Relaxed crystal structures

SnTe (Pnma), relaxed in optB86b-vdW:
{"group": "Pnma", "cell": {"a": 12.269, "b": 4.498, "c": 4.613}, "sites": [["Sn", "4c", 0.1214, 0.25, 0.0763], ["Te", "4c", 0.3621, 0.25, 0.0203]]}

SiS (Pnma), relaxed in optB86b-vdW:
{"group": "Pnma", "cell": {"a": 10.291, "b": 3.494, "c": 4.198}, "sites": [["Si", "4c", 0.0366, 0.25, 0.1946], ["S", "4c", 0.3615, 0.25, 0.9915]]}
